Relaxed structures from a DFT study of a free-standing (001) film of 8 cation layers cut from polar orthorhombic (Pca21) Hf0.5Zr0.5O2; polar axis c, Hf and Zr in alternate planes, bare, faces named by its polarization as cut

They can include metastable forms, forms that only their symmetry keeps from distorting, and reference structures, such as a clean host or a free molecule. Many lattices were held, and may come from another functional. Learned potentials proposed many of the starting structures, and made any amorphous part.

A film (8 Hf, 32 O and 8 Zr atoms), relaxed in r2SCAN+rVV10:
48
Lattice="5.0381 0 0 -0.0016 5.2489 0 0 0 33.7" pbc="T T F"
O 4.669 2.182 6.996
O 0.427 4.814 7.01
Zr 4.119 3.794 7.984
Hf 0.931 1.171 8.08
O 2.452 2.468 8.836
O 2.569 5.12 8.842
O 5.009 0.003 9.491
O 0.006 2.611 9.483
Hf 3.537 1.263 10.296
Zr 1.495 3.885 10.294
O 2.951 2.987 11.342
O 2.1 0.369 11.365
O 4.608 1.204 12.066
O 0.444 3.833 12.089
Hf 1.043 0.32 13.133
Zr 3.982 2.946 13.13
O 2.473 1.599 14.019
O 2.542 4.245 14.024
O 0.018 1.706 14.54
O 4.997 4.352 14.546
Hf 3.567 0.379 15.431
Zr 1.454 3.004 15.436
O 2.959 2.116 16.474
O 2.095 4.744 16.502
O 4.614 0.323 17.197
O 0.439 2.952 17.225
Zr 3.973 2.064 18.263
Hf 1.047 4.689 18.268
O 2.478 0.718 19.154
O 2.538 3.363 19.158
O 0.023 0.823 19.674
O 4.992 3.468 19.68
Zr 1.463 2.122 20.569
Hf 3.56 4.747 20.566
O 2.964 1.233 21.61
O 2.088 3.861 21.634
O 4.616 4.692 22.335
O 0.432 2.075 22.356
Zr 4.014 1.174 23.405
Hf 1.017 3.797 23.404
O 2.524 2.448 24.216
O 2.488 5.056 24.209
O 4.971 2.588 24.863
O 0.05 5.186 24.857
Hf 3.449 3.885 25.619
Zr 1.602 1.26 25.715
O 2.945 0.239 26.69
O 2.154 2.872 26.704

A film (8 Hf, 32 O and 8 Zr atoms), relaxed in r2SCAN+rVV10:
48
Lattice="5.0381 0 0 -0.0016 5.2489 0 0 0 34.5" pbc="T T F"
O 0.601 1.673 7.003
O 3.054 4.362 7.092
Zr 4.425 2.983 7.859
Hf 1.851 0.376 7.992
O 2.971 1.889 8.798
O 0.42 4.459 8.767
O 0.295 2.095 9.656
O 2.701 4.791 9.851
Hf 3.839 1.09 10.585
Zr 1.279 3.597 10.714
O 0.043 5.013 11.427
O 2.401 2 11.71
O 4.912 2.269 12.191
O 2.261 4.477 12.522
Hf 0.993 0.772 13.108
Zr 3.495 3.159 13.454
O 4.78 4.706 14.007
O 2.454 1.535 14.404
O 4.979 1.895 14.788
O 2.646 4.005 15.231
Hf 3.904 0.346 15.731
Zr 1.374 2.683 16.121
O 0.111 4.267 16.63
O 2.437 1.077 17.061
O 4.948 1.452 17.416
O 2.219 3.541 17.889
Hf 0.974 5.131 18.371
Zr 3.495 2.219 18.761
O 4.777 3.801 19.29
O 2.425 0.638 19.686
O 4.949 0.99 20.078
O 2.64 3.106 20.511
Hf 3.908 4.654 21.039
Zr 1.364 1.79 21.384
O 0.067 3.331 22.004
O 2.486 0.269 22.282
O 4.998 0.537 22.785
O 2.288 2.798 23.083
Hf 1.08 4.224 23.774
Zr 3.584 1.515 23.914
O 4.679 3.102 24.666
O 2.09 0.458 24.816
O 4.427 0.736 25.734
O 1.927 3.386 25.727
Zr 0.498 2.251 26.573
Hf 2.967 4.874 26.597
O 4.305 3.535 27.426
O 1.781 0.911 27.497
